Relaxed crystal structures

K2Pd3S4 (Fddd), relaxed in r2SCAN:
{"group": "Fddd", "origin": 2, "cell": {"a": 6.119, "b": 10.704, "c": 25.833}, "sites": [["K", "16g", 0.125, 0.125, 0.5467], ["Pd", "8a", 0.125, 0.125, 0.125], ["Pd", "16g", 0.125, 0.125, 0.3742], ["S", "32h", 0.1191, 0.2912, 0.0651]]}

K2Hg3S4 (Ibam), relaxed in r2SCAN:
{"group": "Ibam", "cell": {"a": 10.973, "b": 6.32, "c": 13.948}, "sites": [["K", "8j", 0.1209, 0.2668, 0], ["Hg", "4a", 0, 0, 0.25], ["Hg", "8f", 0.3445, 0, 0.25], ["S", "16k", 0.1305, 0.2309, 0.3661]]}

Tl2Hg3S4 (C2/c), relaxed in r2SCAN:
{"group": "C2/c", "cell": {"a": 11.791, "b": 6.734, "c": 13.742, "beta": 117.54}, "sites": [["Tl", "8f", 0.3762, 0.1758, 0.4444], ["Hg", "4e", 0, 0.1319, 0.25], ["Hg", "8f", 0.1547, 0.6424, 0.3473], ["S", "8f", 0.1751, 0.3688, 0.2491], ["S", "8f", 0.0907, 0.9074, 0.4227]]}

Tl2Pd3S4 (Fddd), relaxed in r2SCAN:
{"group": "Fddd", "origin": 2, "cell": {"a": 6.236, "b": 10.716, "c": 24.37}, "sites": [["Tl", "16g", 0.125, 0.125, 0.5512], ["Pd", "8a", 0.125, 0.125, 0.125], ["Pd", "16g", 0.125, 0.125, 0.3738], ["S", "32h", 0.1179, 0.2928, 0.0621]]}

Pd3Se2S4 (P21/c), relaxed in r2SCAN:
{"group": "P2_1/c", "cell": {"a": 4.304, "b": 5.53, "c": 16.977, "beta": 109.58}, "sites": [["Pd", "2a", 0, 0, 0], ["Pd", "4e", 0.0191, 0.4955, 0.171], ["Se", "4e", 0.2057, 0.602, 0.0548], ["S", "4e", 0.1311, 0.603, 0.3814], ["S", "4e", 0.8377, 0.3899, 0.2814]]}

Pd3Se2S4 (C2/c), relaxed in r2SCAN:
{"group": "C2/c", "cell": {"a": 17.036, "b": 5.517, "c": 9.022, "beta": 105.69}, "sites": [["Pd", "4a", 0, 0, 0], ["Pd", "8f", 0.8295, 0.4963, 0.8369], ["Se", "8f", 0.9488, 0.6016, 0.0435], ["S", "8f", 0.6209, 0.6036, 0.6828], ["S", "8f", 0.715, 0.3909, 0.6404]]}

Pd3Se2S4 (C2/c), relaxed in r2SCAN:
{"group": "C2/c", "cell": {"a": 11.679, "b": 5.534, "c": 12.598, "beta": 90.94}, "sites": [["Pd", "4a", 0, 0, 0], ["Pd", "8f", 0.8367, 0.4949, 0.837], ["Se", "8f", 0.6587, 0.3947, 0.7437], ["S", "8f", 0.0012, 0.6063, 0.931], ["S", "8f", 0.6673, 0.6063, 0.5915]]}

Pd3Se2S4 (P-1), relaxed in r2SCAN:
{"group": "P-1", "cell": {"a": 7.915, "b": 12.433, "c": 6.443, "alpha": 48.95, "beta": 97.87, "gamma": 72.93}, "sites": [["Pd", "1c", 0, 0.5, 0], ["Pd", "1e", 0.5, 0.5, 0], ["Pd", "2i", 0.1605, 0.1736, 0.0009], ["Pd", "2i", 0.6552, 0.1821, -0.0235], ["Se", "2i", 0.1661, 0.9258, 0.1834], ["Se", "2i", 0.6015, 0.8527, 0.1841], ["S", "2i", 0.4764, 0.2833, 0.1251], ["S", "2i", 0.1738, 0.4002, 0.8457], ["S", "2i", 0.9105, 0.2056, 0.1448], ["S", "2i", 0.7537, 0.4596, 0.8677]]}

Ni3Se2S4 (P21/c), relaxed in r2SCAN:
{"group": "P2_1/c", "cell": {"a": 4.161, "b": 5.298, "c": 16.262, "beta": 112.33}, "sites": [["Ni", "2a", 0, 0, 0], ["Ni", "4e", 0.0241, 0.493, 0.1722], ["Se", "4e", 0.2049, 0.6143, 0.0608], ["S", "4e", 0.1166, 0.6141, 0.3858], ["S", "4e", 0.8472, 0.3746, 0.2758]]}

Mo3Se2S4 (Cmcm), relaxed in r2SCAN:
{"group": "Cmcm", "cell": {"a": 9.684, "b": 5.591, "c": 13.28}, "sites": [["Mo", "4c", 0, 0.6686, 0.25], ["Mo", "8g", 0.1704, 0.1574, 0.25], ["Se", "8f", 0, 0.3276, 0.1244], ["S", "16h", 0.3333, 0.3279, 0.1335]]}
